Relaxed structures from a DFT study of these cases:
- the reaction [C5H7O2]* + Ru(tmm)(CO)3 → [C5H7O2]Ru(tmm)(CO)2* + CO (Ru(tmm)(CO)3 = tricarbonyl(trimethylenemethane)ruthenium) at a full inhibitor layer of acetylacetone (enol) (bound by Hacac + NH2* → C5H7O2* + NH3; 3.4 per nm²), less one molecule per cell, on amorphous Si3N4 with 4.3 NH2 and 4.3 NH per nm²
- the reaction Ru(tmm)(CO)3 → Ru(tmm)(CO)2* + CO (Ru(tmm)(CO)3 = tricarbonyl(trimethylenemethane)ruthenium) at a full inhibitor layer of acetylacetone (enol) (bound by Hacac + NH2* → C5H7O2* + NH3; 3.4 per nm²), less one molecule per cell, on amorphous Si3N4 with 4.3 NH2 and 4.3 NH per nm²
- tricarbonyl(trimethylenemethane)ruthenium adsorbed on a full inhibitor layer of acetylacetone (enol) (bound by Hacac + NH2* → C5H7O2* + NH3; 3.4 per nm²), less one molecule per cell, on amorphous Si3N4 with 4.3 NH2 and 4.3 NH per nm²
- the reaction N-H* + Ru(tmm)(CO)3 → N-Ru(CO)3(tmm·H)* (Ru(tmm)(CO)3 = tricarbonyl(trimethylenemethane)ruthenium) at a full inhibitor layer of acetylacetone (enol) (bound by Hacac + NH2* → C5H7O2* + NH3; 3.4 per nm²), less one molecule per cell, on amorphous Si3N4 with 4.3 NH2 and 4.3 NH per nm²
- the reaction [C5H7O2]* + Ru(tmm)(CO)3 → [C5H7O2]Ru(tmm)(CO)2* + CO (Ru(tmm)(CO)3 = tricarbonyl(trimethylenemethane)ruthenium) at a full inhibitor layer of acetylacetone (enol) (bound by Hacac + NH2* → C5H7O2* + NH3; 3.4 per nm²) on amorphous Si3N4 with 4.3 NH2 and 4.3 NH per nm²
- tricarbonyl(trimethylenemethane)ruthenium adsorbed on a full inhibitor layer of acetylacetone (enol) (bound by Hacac + NH2* → C5H7O2* + NH3; 3.4 per nm²) on amorphous Si3N4 with 4.3 NH2 and 4.3 NH per nm²
- the reaction N-H* + Ru(tmm)(CO)3 → N-Ru(CO)3(tmm·H)* (Ru(tmm)(CO)3 = tricarbonyl(trimethylenemethane)ruthenium) at a full inhibitor layer of acetylacetone (enol) (bound by Hacac + NH2* → C5H7O2* + NH3; 3.4 per nm²) on amorphous Si3N4 with 4.3 NH2 and 4.3 NH per nm²
- the reaction Ru(tmm)(CO)3 → Ru(tmm)(CO)2* + CO (Ru(tmm)(CO)3 = tricarbonyl(trimethylenemethane)ruthenium) at a full inhibitor layer of acetylacetone (enol) (bound by Hacac + NH2* → C5H7O2* + NH3; 3.4 per nm²) on amorphous Si3N4 with 4.3 NH2 and 4.3 NH per nm²

They can include metastable forms and reference structures, such as a clean host or a free molecule. Learned potentials proposed many of the starting structures, and made any amorphous part.

A slab (C27H54N42O11RuSi31), relaxed in r2SCAN+rVV10 with the first 39 atoms held:
166
Lattice="10.7284 0 0 0.5929 10.8538 0 0 0 30" pbc="T T F"
H 2.188 4.547 6
H 5.754 2.33 6.18
H 10.494 4.261 6.169
H 3.997 7.335 6.398
H 6.981 8.052 6.418
H 3.483 2.948 6.589
H 6.258 10.457 6.727
H 5.228 4.859 6.786
Si 1.007 4.577 6.898
H 1.956 8.568 7.009
H 10.335 1.802 7.178
N 3.734 6.919 7.282
Si 5.192 1.868 7.478
N 3.711 2.662 7.536
N 8.811 6.255 7.483
H 2.967 10.382 7.474
N 5.474 0.144 7.553
H 8.732 0.884 7.606
H 11.187 8.916 7.608
N 0.959 6.191 7.706
Si 7.428 7.49 7.714
N 8.138 0.096 7.828
Si 4.791 5.75 7.882
Si 2.231 7.385 7.867
N 10.335 8.554 8.019
N 1.193 3.546 8.275
Si 10.277 6.88 8.401
N 3.258 10.443 8.433
Si 10.619 2.415 8.501
N 6.178 6.616 8.522
Si 6.697 0.455 8.707
N 6.376 2.136 8.839
Si 2.889 3.427 8.774
Si 9.291 9.658 8.783
Si 8.696 4.95 8.914
N 7.897 8.588 8.904
N 9.094 3.269 8.985
N 3.942 4.813 9.137
N 2.371 7.853 9.543
Si 2.265 0.798 9.612
N 0.545 1.134 9.551
Si 3.489 9.264 9.636
Si 7.496 3.026 9.837
N 9.793 5.968 9.787
N 7.275 4.738 9.897
N 3.071 2.273 10.003
N 4.987 8.639 10.018
Si 6.647 8.919 10.044
Si 6.426 6.2 10.215
N 7.116 10.531 10.348
N 9.661 10.513 10.314
Si 3.929 5.1 10.823
N 3.433 10.571 10.802
Si 10.545 0.253 10.892
Si 1.963 7.078 11.11
N 7.053 7.583 11.089
N 5.014 6.293 11.244
N 2.311 5.344 11.321
N 7.777 2.434 11.448
Si 10.024 5.755 11.451
Si 8.444 10.346 11.513
Si 3.667 2.453 11.616
N 4.656 3.795 11.597
Si 4.704 7.955 11.634
N 0.981 9.679 11.631
N 11.105 7.057 11.743
N 10.509 4.108 11.777
N 3.039 7.991 12.144
N 4.757 1.271 12.195
N 10.507 1.358 12.249
Si 9.436 2.76 12.283
Si 1.414 4.227 12.334
Si 4.397 10.702 12.254
Si 10.653 8.57 12.437
N 8.968 8.863 12.37
Si 6.456 1.722 12.52
H 5.088 4.065 12.47
N 8.727 6.033 12.539
Si 7.929 7.518 12.522
N 2.226 2.709 12.59
N 5.298 9.282 12.597
N 7.428 0.394 12.917
Si 2.158 9.352 12.874
Si 1.282 1.372 13.204
H 8.531 5.293 13.207
N 2.959 10.834 13.305
H 5.32 9.086 13.601
O 6.227 2.862 13.722
H 3.657 6 13.743
H 7.743 10.658 13.692
N 9.053 3.201 13.878
O 1.165 4.856 13.882
O 6.985 7.587 13.91
N 0.875 8.784 13.888
H 3.748 4.277 14.18
H 9.758 3.706 14.413
H 8.656 2.487 14.474
H 6.25 5.215 14.455
C 3.447 5.269 14.528
H 0.997 8.098 14.622
O 0.773 1.619 14.764
C 1.997 5.237 14.846
H 9.493 0.123 14.892
O 5.614 0.249 15.016
C 6.362 3.155 15.006
O 4.389 8.145 15.031
H 9.276 8.592 14.994
H 9.286 6.832 15.064
H 3.441 1.711 15.17
C 7.355 7.727 15.19
C 6.626 4.597 15.27
H 7.706 4.757 15.349
H 4.025 5.528 15.408
C 8.812 7.727 15.474
C 1.479 1.267 15.866
C 9.308 0.22 15.964
C 5.895 0.889 16.033
C 2.79 1.946 16.017
C 6.27 2.279 16.046
H 2.635 3.028 16.036
O 10.02 4.832 16.087
C 1.55 5.572 16.086
C 5.004 8.019 16.089
H 9.188 1.286 16.173
H 6.172 4.917 16.206
C 6.44 7.863 16.189
H 8.994 10.535 16.232
H 9.019 7.792 16.539
C 10.948 5.43 16.636
C 1.006 0.375 16.763
H 2.303 5.952 16.763
C 11.054 10.521 16.758
H 3.287 1.651 16.939
H 6.424 2.721 17.021
H 6.858 7.895 17.187
H 3.232 8.375 17.251
C 5.794 0.228 17.388
C 4.248 8.01 17.399
H 7.011 10.188 17.401
O 10.906 9.52 17.458
H 5.357 10.751 17.539
H 1.662 0.112 17.585
H 4.206 6.983 17.778
O 4.151 4.344 17.946
H 8.005 3.976 18.049
C 10.762 6.065 17.992
H 11.032 7.124 17.957
H 6.086 0.887 18.204
H 4.757 8.6 18.164
H 9.732 5.956 18.321
H 0.696 5.587 18.72
C 4.89 4.187 18.809
H 7.258 6.176 18.806
C 8.024 3.654 19.084
H 8.478 2.687 19.269
C 7.332 5.836 19.832
C 8.093 4.654 20.102
Ru 6.121 4.001 20.252
H 7.259 6.6 20.596
C 5.736 2.177 20.689
O 5.53 1.085 20.959
C 8.014 4.174 21.444
C 4.981 4.787 21.57
H 8.469 3.221 21.684
H 7.95 4.89 22.253
O 4.333 5.279 22.374

A slab (C27H54N42O11RuSi31), relaxed in r2SCAN+rVV10 with the first 39 atoms held:
166
Lattice="10.7284 0 0 0.5929 10.8538 0 0 0 30" pbc="T T F"
H 2.188 4.547 6
H 5.754 2.33 6.18
H 10.494 4.261 6.169
H 3.997 7.335 6.398
H 6.981 8.052 6.418
H 3.483 2.948 6.589
H 6.258 10.457 6.727
H 5.228 4.859 6.786
Si 1.007 4.577 6.898
H 1.956 8.568 7.009
H 10.335 1.802 7.178
N 3.734 6.919 7.282
Si 5.192 1.868 7.478
N 3.711 2.662 7.536
N 8.811 6.255 7.483
H 2.967 10.382 7.474
N 5.474 0.144 7.553
H 8.732 0.884 7.606
H 11.187 8.916 7.608
N 0.959 6.191 7.706
Si 7.428 7.49 7.714
N 8.138 0.096 7.828
Si 4.791 5.75 7.882
Si 2.231 7.385 7.867
N 10.335 8.554 8.019
N 1.193 3.546 8.275
Si 10.277 6.88 8.401
N 3.258 10.443 8.433
Si 10.619 2.415 8.501
N 6.178 6.616 8.522
Si 6.697 0.455 8.707
N 6.376 2.136 8.839
Si 2.889 3.427 8.774
Si 9.291 9.658 8.783
Si 8.696 4.95 8.914
N 7.897 8.588 8.904
N 9.094 3.269 8.985
N 3.942 4.813 9.137
N 2.371 7.853 9.543
Si 2.264 0.798 9.611
N 0.544 1.133 9.551
Si 3.489 9.264 9.635
Si 7.497 3.025 9.837
N 9.793 5.967 9.787
N 7.276 4.738 9.897
N 3.069 2.273 10.003
N 4.988 8.639 10.017
Si 6.647 8.919 10.044
Si 6.427 6.2 10.215
N 7.117 10.531 10.348
N 9.662 10.512 10.316
Si 3.929 5.101 10.823
N 3.431 10.57 10.801
Si 10.546 0.252 10.894
Si 1.964 7.079 11.111
N 7.055 7.583 11.089
N 5.015 6.293 11.245
N 2.312 5.345 11.324
N 7.778 2.432 11.446
Si 10.023 5.756 11.451
Si 8.443 10.346 11.515
Si 3.666 2.453 11.616
N 4.655 3.795 11.596
Si 4.705 7.956 11.633
N 0.981 9.678 11.634
N 11.105 7.057 11.743
N 10.51 4.11 11.783
N 3.04 7.991 12.143
N 4.756 1.27 12.192
N 10.511 1.357 12.251
Si 9.437 2.758 12.283
Si 1.415 4.229 12.338
Si 4.397 10.702 12.25
Si 10.653 8.569 12.439
N 8.969 8.864 12.374
Si 6.455 1.723 12.518
H 5.088 4.063 12.469
N 8.727 6.035 12.54
Si 7.928 7.52 12.524
N 2.227 2.711 12.594
N 5.3 9.284 12.593
N 7.424 0.395 12.917
Si 2.16 9.35 12.875
Si 1.286 1.372 13.208
H 8.538 5.299 13.215
N 2.961 10.833 13.305
H 5.311 9.084 13.596
O 6.206 2.858 13.717
H 7.746 10.664 13.699
H 3.647 5.975 13.756
N 9.05 3.188 13.879
O 1.169 4.857 13.891
O 6.979 7.592 13.907
N 0.878 8.778 13.888
H 3.763 4.256 14.207
H 6.343 5.219 14.342
H 9.745 3.705 14.415
H 8.67 2.464 14.473
C 3.449 5.248 14.547
H 0.998 8.096 14.625
H 9.532 0.084 14.827
O 0.787 1.621 14.771
C 2 5.199 14.869
C 6.404 3.183 14.985
O 4.359 8.148 14.99
H 9.296 8.538 14.989
O 5.639 0.294 15.071
H 9.225 6.784 15.134
H 3.444 1.691 15.187
C 6.658 4.636 15.206
C 7.332 7.762 15.189
H 7.727 4.797 15.37
H 4.028 5.525 15.422
C 8.784 7.716 15.496
C 9.311 0.175 15.892
C 1.479 1.235 15.872
C 2.8 1.894 16.048
C 6.353 2.331 16.044
C 5.937 0.951 16.071
H 9.177 1.237 16.108
H 2.657 2.976 16.116
O 10.008 4.806 16.075
H 6.131 4.998 16.089
C 1.559 5.476 16.127
C 4.969 8.054 16.055
H 8.993 10.482 16.125
C 6.408 7.945 16.171
H 8.978 7.819 16.561
C 0.99 0.333 16.748
C 10.956 5.32 16.673
C 11.034 10.482 16.72
H 2.318 5.817 16.819
H 3.298 1.544 16.95
H 6.563 2.788 17.001
H 6.812 8.009 17.172
H 3.18 8.371 17.202
C 5.834 0.333 17.448
C 4.194 8.005 17.353
O 10.873 9.484 17.421
H 5.627 10.45 17.453
H 1.634 0.056 17.575
H 4.15 6.964 17.695
H 7.364 10.67 17.681
H 7.326 5.657 17.94
H 5.358 4.121 18.045
C 10.778 5.843 18.078
H 10.83 6.938 18.063
H 5.668 1.081 18.225
H 4.689 8.56 18.153
H 9.816 5.526 18.476
O 8.783 2.234 18.553
H 0.854 5.498 18.731
C 7.143 5.9 18.979
C 5.261 4.386 19.091
C 8.144 2.925 19.203
H 7.708 6.736 19.376
H 4.363 4.033 19.584
C 5.875 5.588 19.564
Ru 7.13 4.109 20.32
C 5.794 5.789 20.977
C 8.629 4.613 21.391
H 6.332 6.619 21.418
C 6.444 2.757 21.489
H 4.904 5.464 21.5
O 9.523 4.956 22.016
O 5.994 1.96 22.174

A slab (C27H54N42O11RuSi31), relaxed in r2SCAN+rVV10 with the first 39 atoms held:
166
Lattice="10.7284 0 0 0.5929 10.8538 0 0 0 30" pbc="T T F"
H 2.188 4.547 6
H 5.754 2.33 6.18
H 10.494 4.261 6.169
H 3.997 7.335 6.398
H 6.981 8.052 6.418
H 3.483 2.948 6.589
H 6.258 10.457 6.727
H 5.228 4.859 6.786
Si 1.007 4.577 6.898
H 1.956 8.568 7.009
H 10.335 1.802 7.178
N 3.734 6.919 7.282
Si 5.192 1.868 7.478
N 3.711 2.662 7.536
N 8.811 6.255 7.483
H 2.967 10.382 7.474
N 5.474 0.144 7.553
H 8.732 0.884 7.606
H 11.187 8.916 7.608
N 0.959 6.191 7.706
Si 7.428 7.49 7.714
N 8.138 0.096 7.828
Si 4.791 5.75 7.882
Si 2.231 7.385 7.867
N 10.335 8.554 8.019
N 1.193 3.546 8.275
Si 10.277 6.88 8.401
N 3.258 10.443 8.433
Si 10.619 2.415 8.501
N 6.178 6.616 8.522
Si 6.697 0.455 8.707
N 6.376 2.136 8.839
Si 2.889 3.427 8.774
Si 9.291 9.658 8.783
Si 8.696 4.95 8.914
N 7.897 8.588 8.904
N 9.094 3.269 8.985
N 3.942 4.813 9.137
N 2.371 7.853 9.543
Si 2.265 0.798 9.611
N 0.544 1.134 9.553
Si 3.489 9.264 9.636
Si 7.497 3.026 9.838
N 9.793 5.968 9.787
N 7.276 4.738 9.897
N 3.071 2.272 10.002
N 4.987 8.638 10.017
Si 6.646 8.919 10.044
Si 6.426 6.2 10.215
N 7.116 10.531 10.348
N 9.661 10.511 10.316
Si 3.929 5.101 10.823
N 3.432 10.571 10.801
Si 10.545 0.252 10.895
Si 1.963 7.078 11.11
N 7.054 7.583 11.088
N 5.014 6.293 11.244
N 2.311 5.345 11.32
N 7.778 2.434 11.449
Si 10.024 5.756 11.451
Si 8.443 10.344 11.516
Si 3.668 2.453 11.615
N 4.657 3.795 11.595
Si 4.704 7.955 11.633
N 0.98 9.679 11.637
N 11.104 7.057 11.743
N 10.51 4.109 11.779
N 3.039 7.991 12.143
N 4.756 1.271 12.197
N 10.509 1.358 12.252
Si 9.438 2.76 12.285
Si 1.415 4.227 12.334
Si 4.396 10.703 12.251
Si 10.652 8.569 12.441
N 8.967 8.863 12.376
Si 6.456 1.724 12.52
H 5.088 4.064 12.469
N 8.727 6.034 12.541
Si 7.927 7.517 12.523
N 2.227 2.709 12.588
N 5.301 9.285 12.591
N 7.424 0.394 12.918
Si 2.159 9.349 12.878
Si 1.286 1.372 13.204
H 8.529 5.291 13.206
N 2.96 10.833 13.304
H 5.326 9.088 13.593
O 6.223 2.856 13.723
H 3.674 5.972 13.734
H 7.745 10.658 13.697
N 9.058 3.201 13.882
O 1.172 4.856 13.883
O 6.971 7.584 13.903
N 0.876 8.779 13.891
H 3.756 4.248 14.175
H 9.765 3.704 14.416
H 6.24 5.218 14.433
H 8.658 2.49 14.479
C 3.462 5.244 14.52
H 0.999 8.09 14.624
O 0.789 1.623 14.768
C 2.014 5.221 14.846
H 9.517 0.118 14.882
C 6.37 3.165 15.004
O 4.354 8.131 14.979
H 9.254 8.542 15.021
O 5.656 0.238 15.08
H 9.237 6.783 15.105
H 3.461 1.699 15.152
C 6.629 4.611 15.249
C 7.317 7.705 15.191
H 7.709 4.775 15.313
H 4.045 5.502 15.397
C 8.768 7.687 15.5
C 1.501 1.252 15.861
C 9.328 0.193 15.954
C 2.82 1.918 16.011
C 5.992 0.895 16.067
C 6.311 2.3 16.051
H 2.676 3 16.061
O 10.042 4.831 16.104
C 1.579 5.552 16.091
C 4.953 8.035 16.05
H 9.192 1.253 16.183
H 6.186 4.938 16.188
C 6.383 7.84 16.174
H 9.022 10.489 16.212
C 10.979 5.422 16.648
H 8.96 7.755 16.568
C 1.03 0.352 16.75
C 11.079 10.495 16.742
H 2.341 5.918 16.765
H 3.325 1.592 16.918
H 6.487 2.751 17.02
H 6.783 7.858 17.181
H 3.136 8.328 17.156
H 6.704 10.036 17.349
C 6.034 0.262 17.439
C 4.19 8.141 17.351
O 10.937 9.488 17.434
H 1.692 0.075 17.562
H 11.019 7.137 17.936
H 4.306 7.221 17.934
H 5.11 0.505 17.972
H 6.86 0.652 18.036
H 8.075 4.017 18.022
O 4.22 4.416 17.951
C 10.806 6.065 18.002
H 4.597 8.95 17.965
H 9.796 5.911 18.369
H 0.792 5.641 18.714
C 4.961 4.212 18.803
H 7.343 6.187 18.891
C 8.094 3.647 19.041
H 8.548 2.673 19.179
C 7.417 5.795 19.899
C 8.173 4.596 20.106
Ru 6.198 3.947 20.23
C 5.807 2.104 20.574
H 7.352 6.52 20.7
O 5.602 1 20.796
C 8.095 4.05 21.424
H 8.546 3.084 21.614
C 5.065 4.663 21.595
H 8.039 4.726 22.268
O 4.419 5.115 22.423

A slab (C20H48N42O8Si31), relaxed in r2SCAN+rVV10 with the first 39 atoms held:
149
Lattice="10.7284 0 0 0.5929 10.8538 0 0 0 27.5" pbc="T T F"
H 2.188 4.547 6
H 5.754 2.33 6.18
H 10.494 4.261 6.169
H 3.997 7.335 6.398
H 6.981 8.052 6.417
H 3.483 2.948 6.589
H 6.258 10.457 6.727
H 5.228 4.859 6.786
Si 1.007 4.577 6.898
H 1.956 8.568 7.009
H 10.335 1.802 7.178
N 3.734 6.919 7.282
Si 5.192 1.868 7.478
N 3.711 2.662 7.536
N 8.811 6.255 7.483
H 2.967 10.382 7.474
N 5.474 0.144 7.553
H 8.732 0.884 7.605
H 11.187 8.916 7.608
N 0.959 6.191 7.706
Si 7.428 7.49 7.714
N 8.138 0.096 7.828
Si 4.791 5.75 7.882
Si 2.231 7.385 7.867
N 10.335 8.554 8.019
N 1.193 3.546 8.275
Si 10.277 6.88 8.401
N 3.258 10.443 8.433
Si 10.619 2.415 8.501
N 6.178 6.616 8.522
Si 6.697 0.455 8.707
N 6.376 2.136 8.839
Si 2.889 3.427 8.774
Si 9.291 9.658 8.783
Si 8.696 4.95 8.914
N 7.897 8.588 8.904
N 9.094 3.269 8.985
N 3.942 4.813 9.137
N 2.371 7.853 9.543
N 0.545 1.133 9.55
Si 2.266 0.798 9.612
Si 3.489 9.264 9.635
Si 7.496 3.025 9.838
N 9.794 5.967 9.787
N 7.275 4.738 9.896
N 3.069 2.273 10.004
N 4.987 8.638 10.016
Si 6.647 8.919 10.043
Si 6.427 6.2 10.216
N 7.116 10.531 10.348
N 9.66 10.514 10.313
Si 3.93 5.101 10.824
N 3.432 10.57 10.802
Si 10.546 0.252 10.89
Si 1.963 7.079 11.111
N 7.055 7.584 11.087
N 5.015 6.293 11.245
N 2.312 5.345 11.323
N 7.775 2.434 11.448
Si 10.023 5.755 11.451
Si 8.443 10.346 11.513
Si 3.667 2.454 11.618
N 4.657 3.796 11.598
Si 4.703 7.956 11.632
N 0.982 9.677 11.627
N 11.105 7.056 11.745
N 10.509 4.109 11.78
N 3.039 7.992 12.143
N 4.758 1.271 12.196
N 10.51 1.357 12.246
Si 9.436 2.757 12.282
Si 1.414 4.229 12.337
Si 4.399 10.702 12.253
Si 10.654 8.571 12.435
N 8.97 8.863 12.369
Si 6.456 1.723 12.525
H 5.089 4.065 12.471
N 8.723 6.032 12.536
Si 7.929 7.519 12.521
N 2.228 2.712 12.593
N 5.298 9.282 12.595
N 7.428 0.394 12.916
Si 2.159 9.354 12.871
Si 1.283 1.372 13.203
H 8.534 5.295 13.211
N 2.961 10.836 13.303
H 5.319 9.084 13.598
O 6.22 2.854 13.732
H 7.751 10.658 13.695
H 3.637 6.03 13.777
N 9.05 3.186 13.877
O 1.162 4.858 13.887
O 6.985 7.594 13.907
N 0.877 8.788 13.885
H 3.749 4.302 14.189
H 9.746 3.697 14.418
H 6.239 5.216 14.433
H 8.659 2.466 14.47
C 3.433 5.286 14.55
H 0.994 8.116 14.633
O 0.779 1.619 14.764
H 9.498 0.105 14.882
C 1.983 5.228 14.864
O 5.632 0.272 15.035
C 6.364 3.165 15.012
O 4.395 8.166 15.025
H 9.294 8.544 15
H 9.268 6.783 15.064
H 3.453 1.72 15.168
C 7.354 7.715 15.189
C 6.621 4.611 15.255
H 7.7 4.776 15.332
H 4.009 5.54 15.434
C 8.81 7.686 15.475
C 1.493 1.252 15.858
C 9.33 0.174 15.958
C 2.799 1.943 16.015
H 2.633 3.023 16.041
O 10.005 4.773 16.046
C 5.913 0.909 16.054
C 6.281 2.301 16.063
C 1.525 5.527 16.111
C 5.005 8.015 16.083
H 9.206 1.233 16.197
H 6.172 4.941 16.191
C 6.439 7.852 16.187
H 9.025 10.474 16.227
H 9.016 7.744 16.54
C 10.917 5.351 16.638
C 1.035 0.337 16.736
C 11.094 10.459 16.715
H 2.266 5.904 16.803
H 3.297 1.641 16.934
H 6.445 2.756 17.032
H 6.853 7.854 17.188
H 3.216 8.317 17.234
C 5.811 0.236 17.405
C 4.24 7.977 17.387
O 10.974 9.428 17.374
H 7.008 10.182 17.399
H 1.697 0.065 17.55
H 5.368 10.778 17.555
H 4.226 6.949 17.766
C 10.691 5.918 18.018
H 10.874 6.998 18.012
H 6.12 0.877 18.229
H 4.729 8.577 18.157
H 9.673 5.712 18.342
H 0.669 5.48 18.729

A slab (C20H48N42O8Si31), relaxed in r2SCAN+rVV10 with the first 39 atoms held:
149
Lattice="10.7284 0 0 0.5929 10.8538 0 0 0 27.5" pbc="T T F"
H 2.188 4.547 6
H 5.754 2.33 6.18
H 10.494 4.261 6.169
H 3.997 7.335 6.398
H 6.981 8.052 6.417
H 3.483 2.948 6.589
H 6.258 10.457 6.727
H 5.228 4.859 6.786
Si 1.007 4.577 6.898
H 1.956 8.568 7.009
H 10.335 1.802 7.178
N 3.734 6.919 7.282
Si 5.192 1.868 7.478
N 3.711 2.662 7.536
N 8.811 6.255 7.483
H 2.967 10.382 7.474
N 5.474 0.144 7.553
H 8.732 0.884 7.605
H 11.187 8.916 7.608
N 0.959 6.191 7.706
Si 7.428 7.49 7.714
N 8.138 0.096 7.828
Si 4.791 5.75 7.882
Si 2.231 7.385 7.867
N 10.335 8.554 8.019
N 1.193 3.546 8.275
Si 10.277 6.88 8.401
N 3.258 10.443 8.433
Si 10.619 2.415 8.501
N 6.178 6.616 8.522
Si 6.697 0.455 8.707
N 6.376 2.136 8.839
Si 2.889 3.427 8.774
Si 9.291 9.658 8.783
Si 8.696 4.95 8.914
N 7.897 8.588 8.904
N 9.094 3.269 8.985
N 3.942 4.813 9.137
N 2.371 7.853 9.543
Si 2.265 0.799 9.611
N 0.544 1.132 9.55
Si 3.489 9.264 9.635
Si 7.496 3.026 9.838
N 9.793 5.967 9.787
N 7.275 4.739 9.896
N 3.071 2.273 10.003
N 4.988 8.639 10.015
Si 6.647 8.921 10.043
Si 6.427 6.2 10.215
N 7.115 10.532 10.348
N 9.662 10.513 10.315
Si 3.931 5.1 10.824
N 3.431 10.571 10.801
Si 10.547 0.252 10.893
Si 1.964 7.078 11.111
N 7.054 7.585 11.088
N 5.016 6.292 11.245
N 2.313 5.344 11.323
N 7.777 2.435 11.448
Si 10.023 5.755 11.451
Si 8.443 10.347 11.514
Si 3.667 2.453 11.618
N 4.659 3.794 11.597
Si 4.706 7.956 11.63
N 0.983 9.677 11.63
N 11.105 7.056 11.744
N 10.51 4.109 11.782
N 3.042 7.991 12.143
N 4.758 1.271 12.197
N 10.511 1.357 12.25
Si 9.437 2.758 12.284
Si 1.415 4.229 12.339
Si 4.399 10.702 12.251
Si 10.654 8.57 12.437
N 8.97 8.864 12.373
Si 6.456 1.726 12.526
H 5.086 4.064 12.472
N 8.724 6.034 12.538
Si 7.928 7.52 12.523
N 2.229 2.712 12.592
N 5.302 9.284 12.59
N 7.425 0.394 12.918
Si 2.16 9.351 12.874
Si 1.286 1.371 13.204
H 8.533 5.295 13.209
N 2.962 10.834 13.301
H 5.318 9.082 13.593
O 6.213 2.849 13.736
H 7.752 10.66 13.701
H 3.635 6.021 13.77
N 9.051 3.19 13.879
O 1.165 4.854 13.891
O 6.978 7.595 13.904
N 0.878 8.782 13.887
H 3.758 4.295 14.191
H 9.749 3.698 14.42
H 6.234 5.224 14.398
H 8.65 2.478 14.473
C 3.438 5.279 14.548
H 0.994 8.11 14.634
O 0.794 1.618 14.769
H 9.521 0.086 14.865
C 1.99 5.218 14.867
C 6.372 3.181 15.01
O 4.378 8.169 14.993
H 9.285 8.509 15.009
O 5.685 0.265 15.112
H 3.47 1.698 15.143
H 9.237 6.75 15.098
C 6.617 4.634 15.23
C 7.334 7.708 15.191
H 7.695 4.804 15.311
H 4.017 5.541 15.428
C 8.786 7.664 15.492
C 9.346 0.151 15.941
C 1.513 1.228 15.852
C 2.831 1.899 16.008
C 6.017 0.925 16.098
C 6.326 2.334 16.072
H 2.68 2.98 16.074
O 10.016 4.765 16.059
C 1.538 5.512 16.118
C 4.978 8.041 16.06
H 9.218 1.21 16.181
H 6.163 4.974 16.158
C 6.408 7.848 16.179
H 9.042 10.446 16.202
C 10.931 5.34 16.649
H 8.983 7.734 16.558
C 1.053 0.307 16.724
C 11.108 10.439 16.703
H 2.284 5.885 16.808
H 3.342 1.556 16.906
H 6.51 2.802 17.032
H 6.812 7.845 17.185
H 3.164 8.329 17.173
C 4.209 8.085 17.361
O 10.984 9.407 17.361
H 6.638 10.065 17.38
H 1.72 0.019 17.528
C 6.069 0.293 17.471
H 4.279 7.117 17.867
H 6.961 0.606 18.016
C 10.711 5.911 18.029
H 10.884 6.992 18.014
H 4.644 8.82 18.044
H 5.203 0.624 18.053
H 9.697 5.699 18.362
H 0.698 5.483 18.736
